Relaxed structures: P63/mmc Ru(10-10) on P4/mmm NbRu(110)

5 cells of Ru(10-10) on 4 of NbRu(110), with [0001] along [1-10]; the film is strained by +0.7% and +0.7% in the plane and −0.3% along its normal. The learned potential PET-MAD placed the film on the substrate, for up to three pairs of terminations. DFT then relaxed up to 6 Å on each side of the interface, with the rest of the substrate held and the rest of the film rigid, and the same atoms of each slab alone.

The interface (24 Nb and 74 Ru atoms), relaxed in r2SCAN+rVV10:
98
Lattice="0 4.2973 0 -13.5949 0 0 0 0 35.84" pbc="T T F"
Nb -10.284 2.149 6.529
Nb -6.885 2.149 6.529
Nb -3.486 2.149 6.529
Nb -0.088 2.149 6.529
Ru -11.801 4.287 6.713
Ru -8.402 4.287 6.713
Ru -5.004 4.287 6.713
Ru -1.605 4.287 6.713
Nb -13.573 4.295 8.691
Nb -10.175 4.295 8.691
Nb -6.776 4.295 8.691
Nb -3.377 4.295 8.691
Ru -11.923 2.143 8.753
Ru -8.524 2.143 8.753
Ru -5.126 2.143 8.753
Ru -1.727 2.143 8.753
Nb -10.205 2.148 10.901
Nb -6.807 2.148 10.901
Nb -3.408 2.148 10.901
Nb -0.009 2.148 10.901
Ru -11.883 4.295 10.908
Ru -8.484 4.295 10.908
Ru -5.085 4.295 10.908
Ru -1.687 4.295 10.908
Nb -13.564 0.001 12.957
Nb -3.449 0 13.007
Ru -1.839 2.148 12.997
Ru -11.66 2.147 13.054
Ru -8.467 2.148 13.094
Ru -5.212 2.147 13.068
Nb -10.147 4.296 13.173
Nb -6.815 4.297 13.154
Nb -0.044 2.15 15.001
Ru -1.732 4.297 15.123
Ru -8.466 0 15.237
Nb -3.354 2.15 15.178
Ru -11.941 4.296 15.195
Ru -5.028 4.296 15.22
Nb -10.292 2.147 15.419
Nb -6.71 2.148 15.408
Ru -1.658 2.145 17.105
Ru -8.494 2.152 17.108
Ru -12.239 2.142 17.158
Ru -4.811 2.14 17.198
Nb -3.26 4.296 17.714
Nb -0.121 4.296 17.672
Nb -10.424 4.294 17.773
Nb -6.61 4.295 17.788
Ru -3.077 2.173 19.424
Ru -0.272 2.174 19.416
Ru -11.152 2.179 19.462
Ru -8.47 2.183 19.466
Ru -5.799 2.18 19.485
Ru -12.534 0.025 20.18
Ru -4.414 0.025 20.201
Ru -1.672 0.024 20.151
Ru -9.826 0.034 20.282
Ru -7.127 0.035 20.292
Ru -12.548 2.177 21.733
Ru -4.399 2.177 21.745
Ru -1.676 2.175 21.716
Ru -9.831 2.18 21.799
Ru -7.12 2.18 21.811
Ru -11.195 0.029 22.523
Ru -5.754 0.029 22.532
Ru -3.033 0.028 22.485
Ru -0.318 0.028 22.482
Ru -8.478 0.029 22.565
Ru -11.197 2.178 24.085
Ru -8.476 2.178 24.11
Ru -5.752 2.178 24.092
Ru -3.029 2.177 24.06
Ru -0.321 2.177 24.06
Ru -12.553 0.029 24.83
Ru -9.834 0.029 24.83
Ru -7.115 0.029 24.83
Ru -4.396 0.029 24.83
Ru -1.677 0.029 24.83
Ru -12.553 2.176 26.416
Ru -9.834 2.176 26.416
Ru -7.115 2.176 26.416
Ru -4.396 2.176 26.416
Ru -1.677 2.176 26.416
Ru -11.194 0.029 27.178
Ru -8.475 0.029 27.178
Ru -5.756 0.029 27.178
Ru -3.037 0.029 27.178
Ru -0.318 0.029 27.178
Ru -11.191 2.175 28.7
Ru -8.472 2.175 28.7
Ru -5.753 2.175 28.7
Ru -3.034 2.175 28.7
Ru -0.315 2.175 28.7
Ru -12.552 0.026 29.348
Ru -9.833 0.026 29.348
Ru -7.114 0.026 29.348
Ru -4.395 0.026 29.348
Ru -1.676 0.026 29.348

The slab of P4/mmm NbRu(110) alone (24 Nb and 24 Ru atoms), relaxed in r2SCAN+rVV10:
48
Lattice="0 4.2973 0 -13.5949 0 0 0 0 25.6" pbc="T T F"
Nb -10.284 2.149 7.296
Nb -6.885 2.149 7.296
Nb -3.486 2.149 7.296
Nb -0.088 2.149 7.296
Ru -11.801 4.287 7.48
Ru -8.402 4.287 7.48
Ru -5.004 4.287 7.48
Ru -1.605 4.287 7.48
Ru -11.923 2.143 9.52
Ru -8.524 2.143 9.52
Ru -5.126 2.143 9.52
Ru -1.727 2.143 9.52
Nb -13.573 4.295 9.458
Nb -10.175 4.295 9.458
Nb -6.776 4.295 9.458
Nb -3.377 4.295 9.458
Nb -10.205 2.148 11.668
Nb -6.807 2.148 11.668
Nb -3.408 2.148 11.668
Nb -0.009 2.148 11.668
Ru -11.883 4.295 11.675
Ru -8.484 4.295 11.675
Ru -5.085 4.295 11.675
Ru -1.687 4.295 11.675
Ru -12.166 2.148 13.831
Ru -8.242 2.147 13.829
Nb -6.695 4.296 13.776
Nb -3.395 4.296 13.776
Nb -0.099 4.296 13.788
Ru -5.021 2.147 13.874
Ru -1.788 2.147 13.873
Nb -10.201 4.296 13.999
Nb -10.203 2.148 15.808
Ru -12.259 4.297 15.944
Ru -8.139 4.296 15.943
Nb -6.698 2.147 16.067
Nb -3.406 2.147 16.106
Nb -0.111 2.148 16.08
Ru -4.981 4.296 16.051
Ru -1.823 4.296 16.05
Nb -10.177 4.293 17.679
Ru -8.348 2.149 17.95
Ru -12.072 2.15 17.955
Ru -5.07 2.148 18.068
Ru -1.773 2.148 18.069
Nb -13.573 4.296 18.339
Nb -6.798 4.296 18.329
Nb -3.392 4.296 18.416

The strained slab of P63/mmc Ru(10-10) alone (50 Ru atoms), relaxed in r2SCAN+rVV10:
50
Lattice="0 4.2973 0 -13.5949 0 0 0 0 23.04" pbc="T T F"
Ru -11.207 2.194 6.6
Ru -8.489 2.194 6.6
Ru -5.769 2.195 6.6
Ru -3.051 2.195 6.6
Ru -0.332 2.195 6.6
Ru -12.566 0.046 7.283
Ru -9.847 0.046 7.283
Ru -7.128 0.046 7.283
Ru -4.41 0.046 7.283
Ru -1.69 0.046 7.283
Ru -12.566 2.195 8.814
Ru -9.848 2.195 8.814
Ru -7.128 2.195 8.814
Ru -4.41 2.195 8.814
Ru -1.691 2.195 8.814
Ru -11.207 0.046 9.57
Ru -8.488 0.046 9.57
Ru -5.769 0.046 9.57
Ru -3.05 0.046 9.57
Ru -0.331 0.046 9.57
Ru -11.207 2.195 11.146
Ru -8.488 2.195 11.146
Ru -5.769 2.195 11.146
Ru -3.05 2.195 11.146
Ru -0.331 2.195 11.146
Ru -12.567 0.046 11.89
Ru -9.848 0.046 11.89
Ru -7.129 0.046 11.89
Ru -4.41 0.046 11.89
Ru -1.691 0.046 11.89
Ru -12.567 2.193 13.477
Ru -9.848 2.193 13.477
Ru -7.129 2.193 13.477
Ru -4.41 2.193 13.477
Ru -1.691 2.193 13.477
Ru -11.208 0.045 14.239
Ru -8.489 0.045 14.239
Ru -5.77 0.045 14.239
Ru -3.051 0.045 14.239
Ru -0.332 0.045 14.239
Ru -11.205 2.192 15.761
Ru -8.486 2.192 15.761
Ru -5.767 2.192 15.761
Ru -3.048 2.192 15.761
Ru -0.329 2.192 15.761
Ru -12.565 0.043 16.409
Ru -9.847 0.043 16.409
Ru -7.128 0.043 16.409
Ru -4.409 0.043 16.409
Ru -1.69 0.043 16.409
